Relaxed structures from a DFT study of the Si vacancy at the Si core of the basal 30° Shockley partial in SiC (P63mc)

They can include metastable forms and reference structures, such as a clean host or a free molecule. Learned potentials proposed many of the starting structures, and made any amorphous part.

The defect in the perfect supercell (C448Si447, charge -2, net moment 2 μB), relaxed in r2SCAN:
895
Lattice="18.6574 -20.1532 -1.5388 18.6574 20.1532 1.5388 0 0 12.3107" pbc="T T T"
Si 17.797 -17.654 -0.045
C 17.758 -15.724 0.02
Si 16 -15.118 0.003
Si 21.324 -15.113 -0.007
C 15.988 -13.221 0
C 21.326 -13.218 0.004
Si 14.218 -12.597 -0.001
Si 19.544 -12.603 -0.004
Si 24.874 -12.597 0
C 14.213 -10.699 0
C 19.546 -10.7 0
C 24.877 -10.7 0
Si 10.662 -10.079 0
Si 15.993 -10.081 -0.001
Si 21.322 -10.08 0
Si 26.653 -10.078 0
C 10.661 -8.189 0
C 15.992 -8.188 0
C 21.323 -8.187 0
C 26.654 -8.189 0
Si 7.106 -7.557 0
Si 12.438 -7.559 0
Si 17.769 -7.56 0
Si 23.1 -7.558 0
Si 28.432 -7.557 0
C 7.108 -5.664 0
C 12.438 -5.663 0
C 17.769 -5.662 0
C 23.1 -5.662 0
C 28.431 -5.663 0
Si 5.327 -5.037 0
Si 10.66 -5.04 0
Si 15.992 -5.041 0
Si 21.323 -5.04 0
Si 26.656 -5.039 0
Si 31.99 -5.034 0
C 5.331 -3.151 0
C 10.661 -3.151 0
C 15.992 -3.151 0
C 21.323 -3.15 0
C 26.654 -3.15 0
C 31.988 -3.15 0
Si 3.544 -2.518 0
Si 8.881 -2.519 0
Si 14.214 -2.521 0
Si 19.546 -2.52 0
Si 24.879 -2.52 0
Si 30.216 -2.517 0
C 35.382 -0.703 0
C 3.56 -0.625 0
C 8.887 -0.625 0
C 14.216 -0.625 0
C 19.546 -0.625 0
C 24.876 -0.625 0
C 30.207 -0.624 0
Si 5.325 0 0
Si 10.659 -0.002 0
Si 15.992 -0.002 0
Si 21.323 -0.002 0
Si 26.656 -0.002 0
Si 31.999 -0.006 0
C 18.655 -18.26 1.537
Si 20.427 -17.639 1.529
C 15.1 -15.74 1.54
C 20.434 -15.735 1.536
Si 18.65 -15.117 1.535
C 13.326 -13.227 1.539
C 18.66 -13.22 1.542
C 23.99 -13.225 1.54
Si 16.882 -12.599 1.537
Si 22.209 -12.595 1.539
C 11.549 -10.701 1.539
C 16.88 -10.699 1.539
C 22.213 -10.697 1.54
Si 13.327 -10.079 1.538
Si 18.658 -10.081 1.538
Si 23.988 -10.078 1.539
C 7.995 -8.19 1.539
C 13.326 -8.188 1.539
C 18.657 -8.188 1.539
C 23.989 -8.187 1.539
C 29.319 -8.19 1.539
Si 9.772 -7.558 1.539
Si 15.104 -7.559 1.538
Si 20.434 -7.559 1.538
Si 25.766 -7.558 1.539
C 9.773 -5.663 1.539
C 15.103 -5.663 1.539
C 20.434 -5.662 1.539
C 25.765 -5.663 1.539
C 31.096 -5.664 1.538
Si 7.993 -5.038 1.539
Si 13.326 -5.04 1.539
Si 18.657 -5.04 1.539
Si 23.989 -5.039 1.538
Si 29.323 -5.037 1.538
C 7.996 -3.151 1.539
C 13.327 -3.151 1.539
C 18.657 -3.151 1.539
C 23.988 -3.15 1.538
C 29.319 -3.151 1.538
Si 6.214 -2.518 1.538
Si 11.548 -2.52 1.539
Si 16.88 -2.521 1.539
Si 22.212 -2.52 1.538
Si 27.546 -2.519 1.538
Si 32.887 -2.509 1.538
C 6.223 -0.624 1.539
C 11.551 -0.625 1.539
C 16.881 -0.625 1.539
C 22.211 -0.625 1.538
C 27.54 -0.625 1.539
Si 2.651 0.012 1.524
Si 7.993 -0.001 1.539
Si 13.325 -0.002 1.539
Si 18.657 -0.002 1.539
Si 23.989 -0.002 1.538
Si 29.323 -0.002 1.538
Si 34.678 -0.01 1.51
C 2.669 1.896 1.537
C 7.998 1.888 1.539
C 13.328 1.887 1.539
C 18.658 1.886 1.539
C 23.988 1.887 1.539
C 29.319 1.888 1.539
C 34.654 1.887 1.537
Si 4.432 2.519 1.538
Si 9.77 2.518 1.539
Si 15.103 2.518 1.539
Si 20.435 2.518 1.539
Si 25.768 2.518 1.538
Si 31.104 2.514 1.537
C 4.449 4.417 1.541
C 9.775 4.413 1.539
C 15.104 4.412 1.539
C 20.434 4.412 1.539
C 25.765 4.413 1.539
C 31.096 4.413 1.538
Si 7.994 5.036 1.539
Si 13.326 5.036 1.539
Si 18.658 5.036 1.539
Si 23.99 5.036 1.539
Si 29.324 5.034 1.538
C 7.997 6.926 1.539
C 13.327 6.924 1.539
C 18.658 6.923 1.539
C 23.988 6.925 1.539
C 29.318 6.926 1.539
Si 11.549 7.556 1.539
Si 16.881 7.556 1.539
Si 22.212 7.556 1.539
Si 27.544 7.556 1.539
C 11.55 9.45 1.539
C 16.88 9.447 1.539
C 22.211 9.449 1.539
C 27.541 9.451 1.539
Si 13.327 10.076 1.539
Si 18.657 10.074 1.539
Si 23.988 10.075 1.539
C 13.326 11.961 1.539
C 18.657 11.957 1.539
C 23.988 11.961 1.539
Si 15.104 12.597 1.539
Si 20.433 12.595 1.539
C 15.104 14.484 1.539
C 20.434 14.48 1.539
Si 18.655 15.117 1.539
C 18.652 16.995 1.539
Si 16.874 17.66 1.539
C 32.859 -0.62 1.555
C 0.975 -0.697 1.69
Si 17.772 -17.637 3.069
C 17.768 -15.737 3.08
Si 15.994 -15.121 3.076
Si 21.317 -15.12 3.074
C 15.992 -13.226 3.077
C 21.324 -13.225 3.078
Si 14.218 -12.599 3.077
Si 19.546 -12.597 3.077
Si 24.875 -12.597 3.078
C 14.215 -10.701 3.077
C 19.547 -10.697 3.079
C 24.878 -10.7 3.078
Si 10.662 -10.079 3.078
Si 15.993 -10.08 3.077
Si 21.323 -10.078 3.078
Si 26.653 -10.078 3.078
C 10.661 -8.189 3.078
C 15.992 -8.188 3.078
C 21.323 -8.186 3.078
C 26.654 -8.189 3.077
Si 7.106 -7.557 3.078
Si 12.438 -7.559 3.078
Si 17.769 -7.559 3.077
Si 23.1 -7.558 3.077
Si 28.431 -7.557 3.077
C 7.107 -5.664 3.078
C 12.438 -5.663 3.078
C 17.769 -5.662 3.077
C 23.1 -5.662 3.077
C 28.43 -5.663 3.077
Si 5.327 -5.036 3.077
Si 10.66 -5.04 3.078
Si 15.992 -5.04 3.077
Si 21.323 -5.04 3.077
Si 26.656 -5.039 3.077
Si 31.987 -5.036 3.077
C 5.329 -3.15 3.077
C 10.661 -3.151 3.078
C 15.992 -3.151 3.078
C 21.323 -3.15 3.077
C 26.653 -3.15 3.077
C 31.983 -3.152 3.077
Si 3.544 -2.512 3.07
Si 8.881 -2.519 3.078
Si 14.214 -2.521 3.078
Si 19.546 -2.52 3.077
Si 24.878 -2.52 3.077
Si 30.212 -2.518 3.078
C 3.565 -0.62 3.078
C 8.886 -0.625 3.078
C 14.216 -0.625 3.078
C 19.546 -0.625 3.077
C 24.875 -0.625 3.077
C 30.198 -0.625 3.082
C 35.53 -0.629 3.081
Si 5.329 0.001 3.078
Si 10.659 -0.002 3.078
Si 15.992 -0.002 3.077
Si 21.323 -0.002 3.077
Si 26.655 -0.002 3.077
Si 31.983 -0.001 3.078
Si 37.302 0.007 3.059
C 5.334 1.89 3.078
C 10.663 1.887 3.078
C 15.993 1.886 3.078
C 21.323 1.887 3.077
C 26.653 1.888 3.077
C 31.983 1.889 3.08
Si 7.104 2.518 3.078
Si 12.437 2.518 3.078
Si 17.769 2.518 3.078
Si 23.101 2.518 3.077
Si 28.434 2.517 3.077
Si 33.773 2.512 3.066
C 7.111 4.415 3.079
C 12.439 4.412 3.078
C 17.769 4.411 3.078
C 23.1 4.412 3.077
C 28.43 4.413 3.077
Si 5.329 5.035 3.077
Si 10.661 5.036 3.078
Si 15.992 5.036 3.078
Si 21.324 5.037 3.077
Si 26.656 5.036 3.077
Si 31.989 5.033 3.077
C 10.662 6.925 3.078
C 15.992 6.923 3.078
C 21.323 6.924 3.078
C 26.653 6.925 3.078
Si 8.883 7.556 3.078
Si 14.215 7.556 3.078
Si 19.546 7.556 3.078
Si 24.878 7.556 3.078
Si 30.21 7.555 3.078
C 14.215 9.449 3.078
C 19.546 9.448 3.078
C 8.885 9.452 3.078
C 24.876 9.45 3.078
Si 10.662 10.076 3.078
Si 15.992 10.075 3.077
Si 21.322 10.075 3.078
Si 26.653 10.075 3.078
C 15.991 11.959 3.078
C 21.323 11.96 3.078
Si 12.44 12.597 3.077
Si 17.769 12.595 3.077
Si 23.099 12.595 3.078
C 17.768 14.48 3.078
C 23.101 14.485 3.078
Si 15.994 15.115 3.08
Si 21.321 15.114 3.075
C 15.993 16.983 3.086
C 21.325 16.989 3.074
Si 19.536 17.636 3.072
Si 18.652 -20.152 4.616
C 18.653 -18.262 4.616
Si 20.43 -17.639 4.616
C 15.102 -15.739 4.616
C 20.434 -15.738 4.616
Si 18.655 -15.12 4.616
C 13.327 -13.226 4.616
C 18.659 -13.224 4.616
C 23.989 -13.226 4.616
Si 16.882 -12.6 4.616
Si 22.209 -12.598 4.616
C 11.549 -10.701 4.616
C 16.881 -10.7 4.616
C 22.213 -10.699 4.616
Si 13.328 -10.08 4.616
Si 18.658 -10.079 4.616
Si 23.988 -10.079 4.616
C 7.995 -8.189 4.617
C 13.326 -8.189 4.616
C 18.657 -8.187 4.616
C 23.988 -8.188 4.616
C 29.319 -8.19 4.616
Si 9.772 -7.558 4.616
Si 15.104 -7.559 4.616
Si 20.434 -7.558 4.616
Si 25.765 -7.558 4.616
C 9.772 -5.663 4.617
C 15.103 -5.663 4.616
C 20.434 -5.662 4.616
C 25.765 -5.663 4.616
C 31.094 -5.665 4.616
Si 7.993 -5.038 4.616
Si 13.326 -5.04 4.616
Si 18.657 -5.04 4.616
Si 23.989 -5.039 4.616
Si 29.321 -5.038 4.616
C 7.995 -3.151 4.617
C 13.327 -3.151 4.617
C 18.657 -3.15 4.616
C 23.988 -3.15 4.616
C 29.317 -3.151 4.616
Si 6.213 -2.517 4.616
Si 11.548 -2.52 4.617
Si 16.88 -2.52 4.616
Si 22.212 -2.52 4.616
Si 27.544 -2.519 4.616
Si 32.874 -2.518 4.615
C 0.88 -0.621 4.623
C 6.223 -0.624 4.618
C 11.551 -0.625 4.616
C 16.881 -0.625 4.616
C 22.21 -0.625 4.616
C 27.537 -0.625 4.618
C 32.867 -0.625 4.619
Si 2.656 -0.002 4.61
Si 7.994 -0.001 4.617
Si 13.326 -0.002 4.616
Si 18.657 -0.002 4.616
Si 23.989 -0.002 4.616
Si 29.318 -0.001 4.617
Si 34.651 -0.003 4.611
C 2.664 1.889 4.615
C 7.998 1.888 4.617
C 13.328 1.887 4.616
C 18.658 1.886 4.616
C 23.988 1.887 4.616
C 29.317 1.888 4.617
C 34.648 1.888 4.616
Si 4.436 2.516 4.615
Si 9.771 2.518 4.617
Si 15.103 2.518 4.616
Si 20.435 2.518 4.616
Si 25.767 2.518 4.616
Si 31.101 2.517 4.615
C 4.443 4.415 4.616
C 9.775 4.413 4.617
C 15.104 4.412 4.616
C 20.435 4.412 4.616
C 25.765 4.413 4.616
C 31.093 4.415 4.617
Si 7.995 5.036 4.617
Si 13.326 5.036 4.616
Si 18.658 5.036 4.616
Si 23.99 5.037 4.616
Si 29.322 5.035 4.617
C 7.997 6.926 4.617
C 13.327 6.924 4.616
C 18.658 6.923 4.616
C 23.988 6.925 4.616
C 29.318 6.926 4.617
Si 11.549 7.556 4.616
Si 16.881 7.556 4.616
Si 22.212 7.557 4.616
Si 27.543 7.556 4.616
C 11.55 9.45 4.616
C 16.881 9.448 4.616
C 22.211 9.449 4.617
C 27.541 9.451 4.617
Si 13.327 10.075 4.616
Si 18.658 10.075 4.616
Si 23.988 10.076 4.617
C 13.326 11.96 4.616
C 18.657 11.959 4.617
C 23.988 11.962 4.617
Si 15.104 12.595 4.617
Si 20.433 12.597 4.616
C 15.101 14.481 4.619
C 20.433 14.485 4.616
Si 18.652 15.114 4.616
C 18.65 16.987 4.618
Si 16.88 17.633 4.611
Si 19.536 17.641 6.148
Si 17.772 -17.637 6.164
C 17.768 -15.737 6.153
Si 15.994 -15.121 6.157
Si 21.317 -15.12 6.159
C 15.992 -13.226 6.155
C 21.324 -13.225 6.154
Si 14.218 -12.599 6.156
Si 19.546 -12.597 6.156
Si 24.875 -12.597 6.155
C 14.215 -10.701 6.155
C 19.547 -10.697 6.154
C 24.878 -10.7 6.155
Si 10.662 -10.079 6.155
Si 15.993 -10.08 6.155
Si 21.323 -10.078 6.155
Si 26.653 -10.078 6.155
C 10.661 -8.189 6.155
C 15.992 -8.188 6.155
C 21.323 -8.186 6.155
C 26.654 -8.189 6.155
Si 7.106 -7.556 6.155
Si 12.438 -7.559 6.155
Si 17.769 -7.559 6.155
Si 23.1 -7.558 6.155
Si 28.431 -7.557 6.155
C 7.106 -5.663 6.155
C 12.438 -5.663 6.155
C 17.769 -5.662 6.155
C 23.1 -5.662 6.155
C 28.43 -5.664 6.155
Si 5.326 -5.036 6.155
Si 10.66 -5.04 6.155
Si 15.992 -5.04 6.155
Si 21.323 -5.04 6.155
Si 26.655 -5.039 6.155
Si 31.985 -5.038 6.155
C 10.661 -3.151 6.155
C 15.992 -3.151 6.155
C 21.323 -3.15 6.155
C 26.652 -3.151 6.155
C 31.981 -3.152 6.155
C 5.328 -3.15 6.155
Si 3.545 -2.514 6.155
Si 8.882 -2.519 6.155
Si 14.214 -2.521 6.155
Si 19.546 -2.52 6.155
Si 24.878 -2.52 6.155
Si 30.209 -2.519 6.155
C 3.551 -0.623 6.155
C 8.888 -0.625 6.155
C 14.216 -0.625 6.155
C 19.546 -0.625 6.155
C 24.874 -0.625 6.155
C 30.203 -0.625 6.155
C 35.531 -0.625 6.155
Si 5.324 -0.001 6.155
Si 10.661 -0.002 6.155
Si 15.992 -0.002 6.155
Si 21.323 -0.002 6.155
Si 26.653 -0.001 6.155
Si 31.986 -0.002 6.155
C 5.331 1.888 6.155
C 10.663 1.887 6.155
C 15.993 1.886 6.155
C 21.323 1.887 6.155
C 26.652 1.888 6.155
C 31.983 1.888 6.155
Si 7.103 2.517 6.155
Si 12.437 2.518 6.155
Si 17.769 2.518 6.155
Si 23.101 2.518 6.155
Si 28.433 2.518 6.155
Si 33.766 2.515 6.155
C 7.108 4.414 6.155
C 12.44 4.412 6.155
C 17.769 4.411 6.155
C 23.1 4.412 6.155
C 28.429 4.414 6.155
Si 5.326 5.035 6.155
Si 10.661 5.036 6.155
Si 15.992 5.036 6.155
Si 21.324 5.037 6.155
Si 26.655 5.036 6.155
Si 31.987 5.034 6.155
C 10.662 6.925 6.155
C 15.992 6.923 6.155
C 21.323 6.924 6.155
C 26.653 6.926 6.155
Si 8.884 7.556 6.155
Si 14.215 7.556 6.155
Si 19.546 7.556 6.155
Si 24.877 7.557 6.155
Si 30.209 7.555 6.155
C 14.215 9.449 6.155
C 19.546 9.448 6.155
C 8.885 9.451 6.155
C 24.876 9.451 6.155
Si 10.661 10.075 6.155
Si 15.992 10.075 6.155
Si 21.322 10.076 6.155
Si 26.653 10.076 6.155
C 15.992 11.958 6.156
C 21.322 11.962 6.156
Si 12.439 12.596 6.155
Si 17.768 12.595 6.156
Si 23.097 12.598 6.155
C 17.766 14.483 6.157
C 23.098 14.49 6.155
Si 15.991 15.116 6.155
Si 21.317 15.12 6.153
C 15.989 17 6.157
C 21.319 17.005 6.153
C 18.655 -18.26 7.695
Si 20.427 -17.639 7.704
C 15.1 -15.74 7.692
C 20.434 -15.735 7.697
Si 18.65 -15.117 7.698
C 13.326 -13.227 7.694
C 18.66 -13.22 7.691
C 23.99 -13.225 7.693
Si 16.882 -12.599 7.696
Si 22.209 -12.595 7.693
C 11.549 -10.701 7.694
C 16.88 -10.699 7.694
C 22.213 -10.697 7.692
Si 13.327 -10.079 7.694
Si 18.658 -10.081 7.695
Si 23.988 -10.078 7.694
C 7.995 -8.189 7.694
C 13.326 -8.188 7.694
C 18.657 -8.188 7.694
C 23.989 -8.187 7.694
C 29.319 -8.19 7.694
Si 9.772 -7.558 7.694
Si 15.104 -7.559 7.694
Si 20.434 -7.559 7.694
Si 25.766 -7.558 7.694
C 9.772 -5.663 7.694
C 15.103 -5.663 7.694
C 20.434 -5.662 7.694
C 25.765 -5.663 7.694
C 31.094 -5.665 7.694
Si 7.993 -5.038 7.694
Si 13.326 -5.04 7.694
Si 18.657 -5.04 7.694
Si 23.989 -5.039 7.694
Si 29.321 -5.038 7.694
C 7.995 -3.151 7.694
C 13.327 -3.151 7.694
C 18.657 -3.151 7.694
C 23.988 -3.15 7.694
C 29.317 -3.151 7.694
Si 6.213 -2.517 7.695
Si 11.548 -2.52 7.694
Si 16.88 -2.521 7.694
Si 22.212 -2.52 7.694
Si 27.544 -2.519 7.694
Si 32.874 -2.518 7.695
C 0.88 -0.621 7.688
C 6.223 -0.624 7.692
C 11.551 -0.625 7.694
C 16.881 -0.625 7.694
C 22.21 -0.625 7.694
C 27.537 -0.625 7.693
C 32.867 -0.625 7.692
Si 2.656 -0.002 7.701
Si 7.994 -0.001 7.693
Si 13.326 -0.002 7.694
Si 18.657 -0.002 7.694
Si 23.989 -0.002 7.694
Si 29.318 -0.001 7.693
Si 34.651 -0.003 7.699
C 2.664 1.89 7.695
C 7.998 1.888 7.694
C 13.328 1.886 7.694
C 18.658 1.886 7.694
C 23.988 1.887 7.694
C 29.317 1.888 7.693
C 34.648 1.888 7.694
Si 4.436 2.516 7.696
Si 9.771 2.518 7.694
Si 15.103 2.518 7.694
Si 20.435 2.518 7.694
Si 25.767 2.518 7.694
Si 31.101 2.517 7.695
C 4.443 4.415 7.694
C 9.775 4.413 7.694
C 15.104 4.412 7.694
C 20.435 4.412 7.694
C 25.765 4.413 7.694
C 31.093 4.415 7.694
Si 7.995 5.036 7.694
Si 13.326 5.036 7.694
Si 18.658 5.036 7.694
Si 23.99 5.037 7.694
Si 29.322 5.035 7.694
C 7.997 6.926 7.694
C 13.327 6.924 7.694
C 18.658 6.923 7.694
C 23.988 6.925 7.694
C 29.318 6.926 7.694
Si 11.549 7.556 7.694
Si 16.881 7.556 7.694
Si 22.212 7.557 7.694
Si 27.543 7.556 7.694
C 16.881 9.447 7.694
C 22.211 9.45 7.694
C 11.55 9.45 7.694
C 27.541 9.451 7.694
Si 13.327 10.075 7.694
Si 18.658 10.075 7.694
Si 23.987 10.077 7.694
C 13.326 11.961 7.694
C 18.658 11.959 7.694
C 23.987 11.964 7.694
Si 15.104 12.596 7.694
Si 20.433 12.598 7.694
C 15.101 14.486 7.694
C 20.433 14.489 7.694
Si 18.654 15.118 7.694
C 18.655 17.001 7.694
Si 16.878 17.636 7.694
C 17.758 -15.724 9.213
Si 16 -15.118 9.23
Si 21.324 -15.113 9.239
C 15.988 -13.221 9.233
C 21.326 -13.218 9.228
Si 14.218 -12.597 9.234
Si 19.544 -12.603 9.236
Si 24.874 -12.597 9.233
C 14.213 -10.699 9.233
C 19.546 -10.7 9.233
C 24.877 -10.7 9.233
Si 10.662 -10.079 9.233
Si 15.993 -10.081 9.234
Si 21.322 -10.08 9.233
Si 26.653 -10.078 9.233
C 10.661 -8.189 9.233
C 15.992 -8.188 9.233
C 21.323 -8.187 9.233
C 26.654 -8.189 9.233
Si 7.106 -7.557 9.233
Si 12.438 -7.559 9.233
Si 17.769 -7.56 9.233
Si 23.1 -7.558 9.233
Si 28.431 -7.557 9.233
C 7.107 -5.664 9.233
C 12.438 -5.663 9.233
C 17.769 -5.663 9.233
C 23.1 -5.662 9.233
C 28.43 -5.663 9.233
Si 5.327 -5.036 9.234
Si 10.66 -5.039 9.233
Si 15.992 -5.041 9.233
Si 21.323 -5.04 9.233
Si 26.655 -5.039 9.233
Si 31.987 -5.036 9.233
C 5.329 -3.15 9.233
C 10.661 -3.151 9.233
C 15.992 -3.151 9.233
C 21.323 -3.15 9.233
C 26.653 -3.15 9.233
C 31.983 -3.152 9.233
Si 3.544 -2.512 9.241
Si 8.881 -2.519 9.233
Si 14.214 -2.521 9.233
Si 19.546 -2.52 9.233
Si 24.878 -2.52 9.233
Si 30.212 -2.518 9.233
C 3.565 -0.62 9.233
C 8.886 -0.625 9.233
C 14.216 -0.626 9.233
C 19.546 -0.625 9.233
C 24.875 -0.625 9.233
C 30.198 -0.625 9.228
C 35.53 -0.629 9.229
Si 5.329 0.001 9.232
Si 10.659 -0.002 9.233
Si 15.992 -0.002 9.233
Si 21.323 -0.002 9.233
Si 26.655 -0.002 9.233
Si 31.983 -0.001 9.232
C 5.334 1.89 9.233
C 10.663 1.887 9.233
C 15.993 1.886 9.233
C 21.323 1.887 9.233
C 26.653 1.888 9.233
C 31.983 1.889 9.231
Si 7.104 2.518 9.233
Si 12.437 2.518 9.233
Si 17.769 2.518 9.233
Si 23.101 2.518 9.233
Si 28.434 2.517 9.233
Si 33.773 2.511 9.245
C 7.111 4.415 9.232
C 12.439 4.412 9.233
C 17.769 4.411 9.233
C 23.1 4.412 9.233
C 28.43 4.413 9.233
Si 5.329 5.035 9.233
Si 10.661 5.036 9.233
Si 15.992 5.036 9.233
Si 21.324 5.037 9.233
Si 26.656 5.036 9.233
Si 31.989 5.033 9.233
C 10.662 6.925 9.233
C 15.992 6.923 9.233
C 21.323 6.924 9.233
C 26.653 6.925 9.233
Si 8.883 7.556 9.233
Si 14.215 7.556 9.233
Si 19.546 7.556 9.233
Si 24.878 7.557 9.233
Si 30.21 7.555 9.233
C 14.215 9.449 9.233
C 19.546 9.448 9.233
C 8.885 9.451 9.233
C 24.876 9.45 9.232
Si 10.661 10.075 9.233
Si 15.992 10.075 9.233
Si 21.322 10.076 9.233
Si 26.653 10.075 9.233
C 15.991 11.958 9.232
C 21.322 11.962 9.232
Si 12.439 12.596 9.233
Si 17.768 12.595 9.232
Si 23.097 12.598 9.233
C 17.766 14.483 9.231
C 23.098 14.49 9.233
Si 15.991 15.116 9.233
Si 21.317 15.12 9.235
C 15.989 17 9.231
C 21.319 17.005 9.235
Si 19.536 17.641 9.24
Si 17.797 -17.654 9.278
Si 37.302 0.007 9.252
C 0.975 -0.696 10.621
C 18.672 -18.119 10.772
Si 20.39 -17.641 10.772
C 15.106 -15.738 10.772
C 20.465 -15.716 10.772
Si 18.659 -15.159 10.772
C 13.326 -13.226 10.772
C 18.659 -13.235 10.772
C 23.989 -13.225 10.772
Si 16.886 -12.604 10.772
Si 22.208 -12.597 10.772
C 11.549 -10.701 10.772
C 16.881 -10.7 10.772
C 22.212 -10.698 10.772
Si 13.327 -10.079 10.772
Si 18.658 -10.081 10.772
Si 23.987 -10.078 10.772
C 7.996 -8.19 10.772
C 13.326 -8.188 10.772
C 18.657 -8.187 10.772
C 23.989 -8.188 10.772
C 29.319 -8.19 10.772
Si 9.772 -7.558 10.772
Si 15.104 -7.559 10.772
Si 20.434 -7.559 10.772
Si 25.766 -7.558 10.772
C 9.773 -5.663 10.772
C 15.103 -5.663 10.772
C 20.434 -5.662 10.772
C 25.765 -5.663 10.772
C 31.096 -5.664 10.772
Si 7.993 -5.038 10.772
Si 13.326 -5.04 10.772
Si 18.657 -5.041 10.772
Si 23.989 -5.04 10.772
Si 29.323 -5.037 10.772
C 7.996 -3.151 10.772
C 13.327 -3.151 10.772
C 18.657 -3.151 10.772
C 23.988 -3.15 10.772
C 29.319 -3.151 10.772
Si 6.214 -2.518 10.772
Si 11.548 -2.52 10.772
Si 16.88 -2.521 10.772
Si 22.212 -2.52 10.772
Si 27.546 -2.519 10.772
Si 32.887 -2.51 10.772
C 6.223 -0.624 10.772
C 11.551 -0.625 10.772
C 16.881 -0.625 10.772
C 22.211 -0.625 10.772
C 27.54 -0.625 10.772
C 32.859 -0.621 10.755
Si 2.652 0.012 10.787
Si 7.993 -0.001 10.772
Si 13.325 -0.002 10.772
Si 18.657 -0.002 10.772
Si 23.989 -0.002 10.772
Si 29.323 -0.002 10.772
Si 34.678 -0.01 10.8
C 2.669 1.896 10.774
C 7.998 1.888 10.772
C 13.328 1.886 10.772
C 18.658 1.886 10.772
C 23.988 1.887 10.772
C 29.319 1.888 10.771
C 34.654 1.886 10.773
Si 4.432 2.519 10.773
Si 9.77 2.518 10.772
Si 15.103 2.518 10.772
Si 20.435 2.518 10.772
Si 25.768 2.518 10.772
Si 31.104 2.514 10.774
C 4.449 4.417 10.77
C 9.775 4.413 10.772
C 15.104 4.412 10.772
C 20.434 4.412 10.772
C 25.765 4.413 10.772
C 31.096 4.413 10.772
Si 7.994 5.036 10.772
Si 13.326 5.036 10.772
Si 18.658 5.036 10.772
Si 23.99 5.036 10.772
Si 29.324 5.034 10.772
C 7.997 6.926 10.772
C 13.327 6.924 10.772
C 18.658 6.923 10.772
C 23.988 6.925 10.771
C 29.318 6.926 10.772
Si 11.549 7.556 10.772
Si 16.881 7.556 10.772
Si 22.212 7.557 10.771
Si 27.544 7.556 10.772
C 11.55 9.45 10.772
C 16.881 9.448 10.772
C 22.211 9.449 10.771
C 27.541 9.451 10.772
Si 13.326 10.075 10.772
Si 18.658 10.075 10.772
Si 23.988 10.076 10.771
C 13.326 11.96 10.772
C 18.657 11.959 10.771
C 23.988 11.962 10.771
Si 15.104 12.595 10.771
Si 20.433 12.597 10.772
C 15.101 14.481 10.769
C 20.433 14.485 10.772
Si 18.652 15.114 10.772
C 18.65 16.987 10.77
Si 16.88 17.633 10.778
C 5.333 1.89 12.311
C 10.663 1.887 12.311
C 15.992 1.886 12.311
C 21.323 1.887 12.31
C 26.653 1.887 12.31
C 31.986 1.888 12.311
Si 7.103 2.518 12.311
Si 12.437 2.518 12.311
Si 17.769 2.518 12.31
Si 23.101 2.518 12.31
Si 28.435 2.517 12.311
Si 33.78 2.509 12.311
C 7.111 4.415 12.311
C 12.439 4.412 12.311
C 17.769 4.411 12.31
C 23.1 4.412 12.31
C 28.43 4.413 12.311
Si 5.328 5.035 12.311
Si 10.66 5.036 12.311
Si 15.992 5.036 12.311
Si 21.324 5.037 12.31
Si 26.657 5.036 12.31
Si 31.994 5.032 12.311
C 10.662 6.925 12.311
C 15.992 6.923 12.31
C 21.323 6.924 12.31
C 26.653 6.925 12.31
Si 8.883 7.556 12.311
Si 14.215 7.556 12.311
Si 19.546 7.556 12.31
Si 24.878 7.556 12.31
Si 30.21 7.554 12.311
C 14.215 9.449 12.31
C 19.546 9.447 12.31
C 8.885 9.452 12.31
C 24.876 9.45 12.31
Si 10.661 10.076 12.311
Si 15.992 10.075 12.311
Si 21.322 10.075 12.31
Si 26.653 10.075 12.31
C 15.991 11.959 12.31
C 21.323 11.96 12.31
Si 12.44 12.597 12.311
Si 17.769 12.595 12.311
Si 23.099 12.595 12.311
C 17.768 14.48 12.311
C 23.101 14.485 12.311
Si 15.994 15.115 12.307
Si 21.321 15.114 12.313
C 15.993 16.983 12.303
C 21.325 16.989 12.314
Si 19.536 17.636 12.316
